Relaxed structures from a DFT study of interstitial F in amorphous Ga-Zn oxide (Ga:Zn = 1:5)

They can include metastable forms and reference structures, such as a clean host or a free molecule. Learned potentials proposed many of the starting structures, and made any amorphous part.

A periodic cell (FGa12O78Zn60, charge -1), relaxed in r2SCAN:
151
Lattice="12.3414 0 0 0 12.3414 0 0 0 12.3414" pbc="T T T"
Zn 3.523 7.565 0.054
Zn 6.283 2.615 0.319
Zn 3.141 10.212 0.336
Ga 0.238 11.681 0.287
Zn 2.834 2.835 0.528
O 0.876 3.833 0.481
Zn 6.401 10.908 0.602
O 4.802 3.773 0.736
O 4.501 11.541 0.699
Zn 11.889 8.323 0.818
O 8.037 2.215 0.901
Ga 1.51 5.498 0.985
Zn 8.658 8.174 0.977
O 9.573 12.021 1.087
Zn 9.169 3.817 1.343
O 6.879 9.088 1.317
O 0.129 6.609 1.399
O 0.025 10.195 1.439
O 0.013 0.727 1.451
Ga 6.224 7.346 1.503
O 2.828 8.697 1.495
O 7.839 6.488 1.687
Ga 8.292 0.716 1.986
Zn 0.266 2.757 2.049
O 10.217 8.647 1.958
Zn 10.428 10.588 2.106
Zn 4.516 5.025 2.24
O 6.966 11.837 2.2
O 2.351 2.359 2.269
O 10.935 3.745 2.424
O 2.563 5.276 2.473
Zn 1.529 9.78 2.615
Zn 11.451 5.616 2.707
O 4.981 6.885 2.726
Zn 4.39 11.737 2.688
Zn 1.588 0.683 2.824
Zn 11.066 0.63 3.098
O 8.202 3.916 3.228
Zn 6.981 10.082 3.185
O 2.409 11.435 3.245
Zn 3.854 8.382 3.282
Zn 8.1 5.862 3.494
O 5.005 10.002 3.507
O 4.68 1.039 3.597
O 9.159 1.253 3.554
Zn 3.637 2.624 3.743
O 5.023 4.032 3.805
Ga 9.971 8.196 3.797
O 0.177 1.602 3.857
O 10.029 6.329 3.899
O 10.439 11.335 3.907
Zn 9.808 3.094 3.961
O 8.314 8.916 4.058
Zn 6.73 3.27 4.266
Ga 2.155 5.275 4.289
O 2.201 8.996 4.285
O 0.392 5.882 4.403
O 11.4 8.72 4.794
Zn 0.747 7.806 4.888
O 2.316 3.566 5.026
Zn 5.109 5.61 5.035
Zn 5.595 0.471 5.14
O 6.984 5.933 5.061
O 3.365 6.383 5.106
Zn 8.836 12.234 5.059
Zn 2.415 10.912 5.17
O 7.01 11.299 5.15
Zn 0.469 2.8 5.269
O 10.891 3.383 5.512
Zn 11.007 5.426 5.514
Zn 5.205 10.258 5.457
Zn 11.306 10.555 5.455
O 6.416 2.117 5.738
Zn 8.013 9.714 5.808
O 4.004 11.683 6.157
O 5.141 8.591 6.267
O 0.722 11.069 6.283
Zn 3.379 7.87 6.411
Ga 7.705 6.508 6.627
O 9.662 10.642 6.562
O 8.821 0.997 6.73
F 4.664 4.337 6.696
O 1.457 7.937 6.722
O 9.372 5.762 6.771
Zn 10.341 2.191 6.978
Zn 2.904 3.248 6.974
O 1.01 2.269 7.068
O 8.013 8.288 7.103
Zn 0.6 0.366 7.347
Ga 7.2 1.713 7.333
O 11.998 5.362 7.339
Zn 0.658 9.513 7.542
Zn 1.33 6.303 7.677
Zn 9.665 8.993 7.798
Zn 4.332 0.158 7.943
O 6.444 6.113 7.926
Zn 5.788 8.055 7.974
O 11.135 0.671 8.052
O 6.252 0.391 8.203
Zn 0.177 3.611 8.198
O 2.408 4.778 8.23
Ga 10.339 5.26 8.2
Zn 9.463 11.93 8.177
O 3.636 1.991 8.339
Zn 4.302 5.512 8.288
O 3.843 7.382 8.368
O 10.441 3.461 8.521
O 11.436 8.71 8.457
O 7.612 2.945 8.649
Zn 6.866 4.613 9.074
O 1.618 9.842 9.161
O 1.215 0.42 9.294
O 9.328 10.23 9.329
Zn 2.082 2.134 9.639
Zn 2.644 8.253 9.581
Zn 9.216 2.461 9.708
O 1.155 6.862 9.666
O 6.307 8.629 9.712
Zn 4.778 2.552 9.825
O 10.448 6.233 9.759
Ga 11.814 7.52 9.832
O 3.978 11.63 9.806
O 8.827 0.55 9.944
Zn 11.721 0.938 9.899
O 4.964 4.482 9.852
Zn 6.928 0.259 10.042
Ga 2.134 11.332 10.011
O 0.716 3.543 10.068
Zn 1.887 5.096 10.188
Zn 5.075 10.025 10.337
Zn 10.96 10.063 10.302
Zn 7.94 9.524 10.377
O 7.611 5.384 10.673
Zn 6.678 7.081 10.777
O 5.868 1.543 11.105
O 10.677 2.1 11.08
O 3.592 9.032 11.118
O 6.719 10.916 11.068
O 3.199 2.041 11.219
Ga 9.233 6.031 11.206
O 11.443 11.696 11.168
O 11.559 8.546 11.307
O 8.578 7.817 11.424
Zn 4.247 0.426 11.569
Zn 11.657 3.679 11.597
Zn 4.689 5.056 11.638
Zn 9.732 0.426 11.683
O 2.713 5.797 11.892
O 1.891 11.464 11.853
O 5.375 6.824 12.236
O 10.085 4.814 12.256

A periodic cell (FGa12O78Zn60, charge -1), relaxed in HSE06:
151
Lattice="12.3414 0 0 0 12.3414 0 0 0 12.3414" pbc="T T T"
Zn 3.528 7.569 0.059
Zn 6.278 2.609 0.32
Zn 3.144 10.213 0.315
Ga 0.237 11.669 0.283
Zn 2.836 2.853 0.524
O 0.877 3.842 0.48
Zn 6.39 10.899 0.607
O 4.801 3.782 0.732
O 4.497 11.54 0.701
Zn 11.88 8.319 0.811
O 8.029 2.222 0.918
Ga 1.509 5.501 0.99
Zn 8.646 8.165 0.99
O 9.593 12.038 1.098
Zn 9.171 3.821 1.341
O 6.873 9.082 1.323
O 0.018 0.718 1.439
O 0.136 6.612 1.405
O 0.028 10.189 1.435
Ga 6.219 7.347 1.509
O 2.83 8.711 1.49
O 7.826 6.489 1.699
Ga 8.3 0.719 1.986
Zn 0.271 2.754 2.039
O 10.215 8.646 1.953
Zn 10.434 10.583 2.108
Zn 4.506 5.028 2.246
O 6.986 11.836 2.188
O 2.357 2.347 2.259
O 10.938 3.75 2.414
O 2.552 5.262 2.478
Zn 1.538 9.786 2.616
Zn 11.459 5.619 2.717
O 4.962 6.891 2.709
Zn 4.381 11.739 2.691
Zn 1.574 0.683 2.81
Zn 11.061 0.632 3.08
O 8.208 3.918 3.239
Zn 6.982 10.094 3.189
O 2.401 11.442 3.249
Zn 3.857 8.404 3.271
Zn 8.107 5.858 3.504
O 5.008 10.012 3.514
O 4.689 1.039 3.595
O 9.158 1.253 3.554
Zn 3.639 2.622 3.729
O 0.167 1.612 3.838
O 5.026 4.031 3.801
Ga 9.98 8.197 3.79
O 10.034 6.336 3.901
O 10.447 11.342 3.901
Zn 9.819 3.092 3.951
O 8.331 8.925 4.045
Zn 6.727 3.263 4.26
Ga 2.156 5.265 4.295
O 2.206 8.998 4.288
O 0.399 5.878 4.41
O 11.407 8.722 4.78
Zn 0.752 7.806 4.893
O 2.315 3.558 5.024
Zn 5.112 5.595 5.043
Zn 5.593 0.476 5.144
O 6.981 5.956 5.062
O 3.363 6.362 5.116
Zn 8.832 12.239 5.061
Zn 2.41 10.92 5.171
O 7.013 11.291 5.151
Zn 0.468 2.791 5.264
Zn 11.304 10.554 5.443
O 10.892 3.382 5.512
Zn 11.004 5.421 5.521
Zn 5.211 10.262 5.465
O 6.431 2.111 5.738
Zn 8.029 9.704 5.797
O 4.009 11.691 6.155
O 5.13 8.609 6.287
O 0.718 11.07 6.288
Zn 3.383 7.855 6.41
Ga 7.711 6.507 6.627
O 9.664 10.645 6.557
O 8.82 1.001 6.734
F 4.662 4.323 6.703
O 1.459 7.933 6.725
O 9.367 5.747 6.777
Zn 10.335 2.199 6.983
Zn 2.892 3.242 6.979
O 0.998 2.268 7.066
O 8.031 8.28 7.093
Ga 7.203 1.717 7.336
O 11.993 5.366 7.345
Zn 0.59 0.366 7.358
Zn 0.667 9.508 7.544
Zn 1.326 6.302 7.683
Zn 9.667 9.011 7.799
Zn 4.339 0.162 7.947
O 6.447 6.106 7.914
Zn 5.781 8.03 7.977
O 11.129 0.674 8.056
O 6.256 0.399 8.205
Zn 0.179 3.618 8.2
O 2.4 4.771 8.234
Ga 10.339 5.257 8.2
Zn 9.46 11.935 8.176
O 3.629 1.987 8.345
Zn 4.294 5.496 8.293
O 3.836 7.364 8.368
O 10.444 3.465 8.525
O 11.439 8.721 8.467
O 7.617 2.95 8.642
Zn 6.863 4.615 9.076
O 1.633 9.844 9.154
O 1.211 0.413 9.299
O 9.326 10.235 9.332
Zn 2.079 2.123 9.647
Zn 2.643 8.25 9.577
Zn 9.218 2.457 9.706
O 10.444 6.238 9.749
O 1.147 6.862 9.668
O 6.31 8.628 9.705
Zn 4.762 2.554 9.836
Ga 11.81 7.519 9.827
O 3.974 11.625 9.804
Zn 11.715 0.927 9.9
O 4.965 4.481 9.859
Zn 6.928 0.263 10.046
O 8.825 0.553 9.954
Ga 2.135 11.329 10.008
O 0.719 3.54 10.068
Zn 1.875 5.1 10.191
Zn 5.077 10.021 10.332
Zn 10.964 10.055 10.295
Zn 7.933 9.529 10.37
O 7.617 5.396 10.662
Zn 6.689 7.094 10.791
O 5.862 1.542 11.11
O 10.682 2.1 11.08
O 3.598 9.023 11.113
O 6.713 10.916 11.07
O 3.196 2.035 11.225
Ga 9.234 6.038 11.195
O 11.443 11.686 11.17
O 11.557 8.537 11.301
O 8.583 7.818 11.431
Zn 4.247 0.419 11.561
Zn 11.654 3.682 11.593
Zn 4.69 5.068 11.642
Zn 9.747 0.431 11.688
O 1.882 11.453 11.843
O 2.708 5.803 11.9
O 10.079 4.82 12.244
O 5.38 6.829 12.239
